Relaxed surfaces of Sr2OF2 (P-3m1)

Miller indices refer to the conventional cell with roughly a = 3.9 Å, c = 6.4 Å. A slab's termination, or an adsorbate's site, needn't be the most stable one. Unless it was free, the lattice is the bulk crystal's, which may come from another functional.

A (0001) slab (4 F, 2 O and 4 Sr atoms), relaxed in r2SCAN:
10
Lattice="3.877 0 0 -1.9385 3.3576 0 0 0 26.4796" pbc="T T F"
F 0 2.238 7.705
Sr 1.939 1.119 8.637
O 0 0 10.065
Sr 0 2.238 11.484
F 1.939 1.119 12.424
F 0 2.238 14.055
Sr 1.939 1.119 14.996
O 0 0 16.415
Sr 0 2.238 17.843
F 1.939 1.119 18.775
